Relaxed crystal structures

Ce2N (R-3m), relaxed in r2SCAN:
{"group": "R-3m", "cell": {"a": 3.577, "c": 19.126}, "sites": [["Ce", "6c", 0, 0, 0.2597], ["N", "3a", 0, 0, 0]]}
